Relaxed structures: I4/mmm TiAl3(001) on Fm-3m YH2(111)

5 cells of TiAl3(001) on 6 of YH2(111), with [100] along [10-1]; the film is strained by +0.0% and −3.8% in the plane and +0.9% along its normal. The learned potential PET-MAD placed the film on the substrate, for up to three pairs of terminations. DFT then relaxed up to 6 Å on each side of the interface, with the rest of the substrate held and the rest of the film rigid, and the same atoms of each slab alone.

The interface (45 Al, 48 H, 15 Ti and 24 Y atoms), relaxed in r2SCAN+rVV10:
132
Lattice="3.671 0 0 0 19.0752 0 0 0 38.4" pbc="T T F"
H 3.664 2.123 7.539
H 1.828 5.302 7.539
H 3.664 8.481 7.539
H 1.828 11.66 7.539
H 3.664 14.839 7.539
H 1.828 18.018 7.539
Y 1.827 3.175 8.468
Y 3.662 6.354 8.468
Y 1.827 9.533 8.468
Y 3.662 12.712 8.468
Y 1.827 15.891 8.468
Y 3.662 19.071 8.468
H 1.821 1.056 9.148
H 3.657 4.236 9.148
H 1.821 7.415 9.148
H 3.657 10.594 9.148
H 1.821 13.773 9.148
H 3.657 16.952 9.148
H 3.662 -0.002 10.662
H 1.827 3.178 10.662
H 3.662 6.357 10.662
H 1.827 9.536 10.662
H 3.662 12.715 10.662
H 1.827 15.894 10.662
Y 1.827 1.057 11.435
Y 3.662 4.236 11.435
Y 1.827 7.415 11.435
Y 3.662 10.594 11.435
Y 1.827 13.773 11.435
Y 3.662 16.953 11.435
H 3.663 2.118 12.179
H 1.827 5.298 12.179
H 3.663 8.477 12.179
H 1.827 11.656 12.179
H 3.663 14.835 12.179
H 1.827 18.014 12.179
H 1.806 1.053 13.698
H 3.651 4.229 13.696
H 1.846 7.394 13.674
H 0.009 10.588 13.668
H 1.798 13.801 13.65
H 3.635 16.956 13.674
Y 1.846 11.69 14.328
Y 0.02 8.445 14.379
Y 3.618 14.825 14.427
Y 3.638 2.111 14.48
Y 1.814 5.301 14.482
Y 1.795 18.005 14.472
H 1.858 9.562 15.1
H 0.014 12.702 15.104
H 1.797 3.174 15.245
H 3.655 6.369 15.234
H 1.776 15.879 15.176
H 3.63 19.064 15.243
H 1.933 11.746 16.531
H 0.065 8.474 16.617
H 1.79 5.367 16.738
H 3.515 14.755 16.666
H 1.781 17.916 16.724
H 3.58 2.088 16.755
H 0.057 10.615 16.872
Y 1.876 9.655 17.297
Y 0.115 12.653 17.339
Y 1.652 15.774 17.406
Y 1.714 3.172 17.519
Y 0.01 6.473 17.537
Y 3.654 18.961 17.534
H 1.957 1.06 18.312
H 1.981 13.415 18.297
H 3.173 4.511 18.428
H 2.047 7.78 18.368
H 3.287 16.808 18.35
Al 0.518 10.645 19.982
Ti 2.437 8.588 20.122
Ti 2.344 12.662 20.064
Ti 2.452 1.183 20.197
Ti 2.522 4.867 20.205
Al 0.606 14.604 20.186
Ti 2.562 16.572 20.18
Al 0.634 3.017 20.345
Al 0.649 6.738 20.444
Al 0.679 18.401 20.404
Al 2.432 10.682 22.215
Al 0.602 12.591 22.247
Al 0.614 8.783 22.302
Al 2.453 14.519 22.282
Al 0.64 1.173 22.417
Al 2.474 3.049 22.409
Al 0.636 4.92 22.42
Al 2.466 6.851 22.403
Al 0.638 16.431 22.357
Al 2.485 18.342 22.405
Al 2.454 12.592 24.436
Al 2.467 1.153 24.53
Ti 0.629 3.058 24.541
Al 2.466 4.966 24.531
Ti 0.628 6.883 24.523
Al 2.457 8.795 24.473
Ti 0.618 10.696 24.454
Ti 0.625 14.494 24.481
Al 2.467 16.405 24.495
Ti 0.634 18.318 24.531
Al 2.461 3.06 26.649
Al 2.461 6.875 26.649
Al 2.461 10.69 26.649
Al 2.461 14.505 26.649
Al 2.461 18.32 26.649
Al 0.626 1.153 26.668
Al 0.626 4.968 26.668
Al 0.626 8.783 26.668
Al 0.626 12.598 26.668
Al 0.626 16.413 26.668
Ti 2.463 1.152 28.821
Al 0.626 3.06 28.773
Ti 2.463 4.967 28.821
Al 0.626 6.875 28.773
Ti 2.463 8.782 28.821
Al 0.626 10.691 28.773
Ti 2.463 12.597 28.821
Al 0.626 14.505 28.773
Ti 2.463 16.412 28.821
Al 0.626 18.32 28.773
Al 0.624 1.156 30.902
Al 2.461 3.062 30.902
Al 0.624 4.971 30.902
Al 2.461 6.878 30.902
Al 0.624 8.786 30.902
Al 2.461 10.692 30.902
Al 0.624 12.601 30.902
Al 2.461 14.508 30.902
Al 0.624 16.416 30.902
Al 2.461 18.323 30.902

The strained slab of I4/mmm TiAl3(001) alone (45 Al and 15 Ti atoms), relaxed in r2SCAN+rVV10:
60
Lattice="3.671 0 0 0 19.0752 0 0 0 24" pbc="T T F"
Al 0.535 3.056 6.551
Al 0.535 6.872 6.551
Al 0.535 10.687 6.551
Al 0.535 14.502 6.551
Al 0.535 18.317 6.551
Ti 2.37 1.149 6.7
Ti 2.37 4.964 6.7
Ti 2.37 8.779 6.7
Ti 2.37 12.594 6.7
Ti 2.37 16.409 6.7
Al 0.535 1.149 8.799
Al 2.371 3.056 8.779
Al 0.535 4.964 8.799
Al 2.371 6.872 8.779
Al 0.535 8.779 8.799
Al 2.371 10.687 8.779
Al 0.535 12.594 8.799
Al 2.371 14.502 8.779
Al 0.535 16.409 8.799
Al 2.371 18.317 8.779
Al 2.371 1.149 10.931
Al 2.371 4.964 10.931
Al 2.371 8.779 10.931
Al 2.371 12.594 10.931
Al 2.371 16.409 10.931
Ti 0.535 3.056 10.979
Ti 0.535 6.872 10.979
Ti 0.535 10.687 10.979
Ti 0.535 14.502 10.979
Ti 0.535 18.317 10.979
Al 0.535 1.15 13.13
Al 2.37 3.057 13.111
Al 0.535 4.965 13.13
Al 2.37 6.872 13.111
Al 0.535 8.78 13.13
Al 2.37 10.687 13.111
Al 0.535 12.595 13.13
Al 2.37 14.502 13.111
Al 0.535 16.41 13.13
Al 2.37 18.317 13.111
Al 0.535 3.057 15.235
Al 0.535 6.872 15.235
Al 0.535 10.687 15.235
Al 0.535 14.502 15.235
Al 0.535 18.317 15.235
Ti 2.372 1.148 15.283
Ti 2.372 4.963 15.283
Ti 2.372 8.778 15.283
Ti 2.372 12.593 15.283
Ti 2.372 16.408 15.283
Al 0.533 1.152 17.364
Al 2.37 3.059 17.364
Al 0.533 4.967 17.364
Al 2.37 6.874 17.364
Al 0.533 8.782 17.364
Al 2.37 10.689 17.364
Al 0.533 12.597 17.364
Al 2.37 14.504 17.364
Al 0.533 16.412 17.364
Al 2.37 18.319 17.364

The interface (45 Al, 48 H, 15 Ti and 24 Y atoms), relaxed in r2SCAN+rVV10:
132
Lattice="3.671 0 0 0 19.0752 0 0 0 38.4" pbc="T T F"
H 3.664 2.123 7.496
H 1.828 5.302 7.496
H 3.664 8.481 7.496
H 1.828 11.66 7.496
H 3.664 14.839 7.496
H 1.828 18.018 7.496
Y 1.827 3.175 8.425
Y 3.662 6.354 8.425
Y 1.827 9.533 8.425
Y 3.662 12.712 8.425
Y 1.827 15.891 8.425
Y 3.662 19.071 8.425
H 1.821 1.056 9.106
H 3.657 4.236 9.106
H 1.821 7.415 9.106
H 3.657 10.594 9.106
H 1.821 13.773 9.106
H 3.657 16.952 9.106
H 3.662 -0.002 10.62
H 1.827 3.178 10.62
H 3.662 6.357 10.62
H 1.827 9.536 10.62
H 3.662 12.715 10.62
H 1.827 15.894 10.62
Y 1.827 1.057 11.393
Y 3.662 4.236 11.393
Y 1.827 7.415 11.393
Y 3.662 10.594 11.393
Y 1.827 13.773 11.393
Y 3.662 16.953 11.393
H 3.663 2.118 12.136
H 1.827 5.298 12.136
H 3.663 8.477 12.136
H 1.827 11.656 12.136
H 3.663 14.835 12.136
H 1.827 18.014 12.136
H 1.83 1.056 13.642
H 3.665 4.22 13.641
H 1.83 13.754 13.647
H 1.83 7.428 13.655
H 3.666 10.611 13.654
H 3.665 16.96 13.652
Y 1.83 5.301 14.3
Y 3.666 8.503 14.349
Y 3.666 14.843 14.328
Y 3.666 2.083 14.381
Y 1.831 11.621 14.393
Y 1.83 18.025 14.361
H 1.831 3.178 15.13
H 3.667 6.38 15.134
H 1.831 15.907 15.133
H 1.832 9.52 15.189
H 3.667 12.702 15.183
H 3.666 19.048 15.183
H 1.834 5.322 16.522
H 3.67 8.574 16.632
H 3.67 14.861 16.567
H 3.669 2.058 16.653
H 1.834 11.542 16.676
H 1.832 18.046 16.651
H 1.835 13.722 16.79
H 3.67 4.227 16.927
H 1.835 7.406 17.042
Y 1.835 3.269 17.377
Y 3.67 6.292 17.382
Y 3.671 12.779 17.436
Y 1.834 15.797 17.389
Y 1.835 9.466 17.505
H 3.669 16.926 17.546
Y 3.667 19.059 17.474
H 1.833 1.178 18.081
H 0 10.663 18.169
Al 0.003 3.614 19.999
Al 1.838 5.565 19.966
Al 1.838 13.169 20.006
Al 0.003 15.144 20.011
Al 1.839 1.651 20.058
Al 0.003 7.605 20.087
Al 0.003 11.145 20.075
Al 1.839 17.041 20.203
Al 0.003 18.835 20.448
Al 1.838 9.364 20.46
Al 1.839 3.64 22.14
Ti 0.003 5.542 22.132
Ti 0.003 13.171 22.139
Ti 0.003 1.723 22.248
Al 1.839 15.064 22.187
Al 1.839 7.441 22.275
Ti 0.003 9.383 22.331
Al 1.839 11.296 22.303
Ti 0.003 16.963 22.313
Al 1.839 18.879 22.404
Al 0.004 3.639 24.346
Al 1.839 1.738 24.397
Al 1.839 5.529 24.356
Al 0.004 7.434 24.395
Al 1.839 9.358 24.423
Al 0.004 11.283 24.405
Al 1.839 13.186 24.374
Al 0.004 15.071 24.376
Al 1.839 16.976 24.422
Al 0.004 18.897 24.448
Ti 1.84 3.635 26.535
Ti 1.84 7.45 26.535
Ti 1.84 11.265 26.535
Ti 1.84 15.08 26.535
Ti 1.84 18.895 26.535
Al 0.004 1.727 26.597
Al 0.004 5.542 26.597
Al 0.004 9.357 26.597
Al 0.004 13.172 26.597
Al 0.004 16.988 26.597
Al 0.001 3.635 28.739
Al 0.001 7.45 28.739
Al 0.001 11.265 28.739
Al 0.001 15.08 28.739
Al 0.001 18.895 28.739
Al 1.839 1.729 28.754
Al 1.839 5.544 28.754
Al 1.839 9.359 28.754
Al 1.839 13.174 28.754
Al 1.839 16.989 28.754
Ti 0.003 1.724 30.824
Ti 0.003 5.539 30.824
Ti 0.003 9.354 30.824
Ti 0.003 13.169 30.824
Ti 0.003 16.985 30.824
Al 1.838 3.632 30.912
Al 1.838 7.447 30.912
Al 1.838 11.262 30.912
Al 1.838 15.077 30.912
Al 1.838 18.892 30.912

The strained slab of I4/mmm TiAl3(001) alone (45 Al and 15 Ti atoms), relaxed in r2SCAN+rVV10:
60
Lattice="3.671 0 0 0 19.0752 0 0 0 24" pbc="T T F"
Al 0.008 3.644 6.648
Al 0.008 7.459 6.648
Al 0.008 11.274 6.647
Al 0.008 15.089 6.648
Al 0.008 18.904 6.648
Al 1.844 1.737 6.653
Al 1.844 5.551 6.653
Al 1.844 9.367 6.653
Al 1.844 13.182 6.653
Al 1.844 16.997 6.653
Ti 0.009 1.737 8.68
Ti 0.009 5.552 8.68
Ti 0.009 9.367 8.68
Ti 0.009 13.182 8.68
Ti 0.009 16.997 8.68
Al 1.844 3.644 8.77
Al 1.844 7.459 8.77
Al 1.844 11.274 8.77
Al 1.844 15.089 8.77
Al 1.844 18.904 8.77
Al 1.844 1.737 10.849
Al 1.844 5.552 10.849
Al 1.844 9.367 10.849
Al 1.844 13.182 10.849
Al 1.844 16.997 10.849
Al 0.009 3.644 10.855
Al 0.009 7.459 10.855
Al 0.009 11.274 10.855
Al 0.009 15.089 10.855
Al 0.009 18.904 10.855
Ti 1.844 3.644 12.99
Ti 1.844 7.459 12.99
Ti 1.844 11.274 12.99
Ti 1.844 15.089 12.99
Ti 1.844 18.904 12.99
Al 0.008 1.737 13.052
Al 0.008 5.552 13.052
Al 0.008 9.367 13.052
Al 0.008 13.182 13.052
Al 0.008 16.997 13.052
Al 1.844 1.738 15.209
Al 0.006 3.644 15.194
Al 1.844 5.553 15.209
Al 0.006 7.459 15.194
Al 1.844 9.368 15.209
Al 0.006 11.274 15.194
Al 1.844 13.183 15.209
Al 0.006 15.089 15.194
Al 1.844 16.998 15.209
Al 0.006 18.904 15.194
Ti 0.008 1.734 17.279
Ti 0.008 5.549 17.279
Ti 0.008 9.364 17.279
Ti 0.008 13.179 17.279
Ti 0.008 16.994 17.279
Al 1.843 3.641 17.366
Al 1.843 7.456 17.366
Al 1.843 11.271 17.366
Al 1.843 15.086 17.366
Al 1.843 18.901 17.366
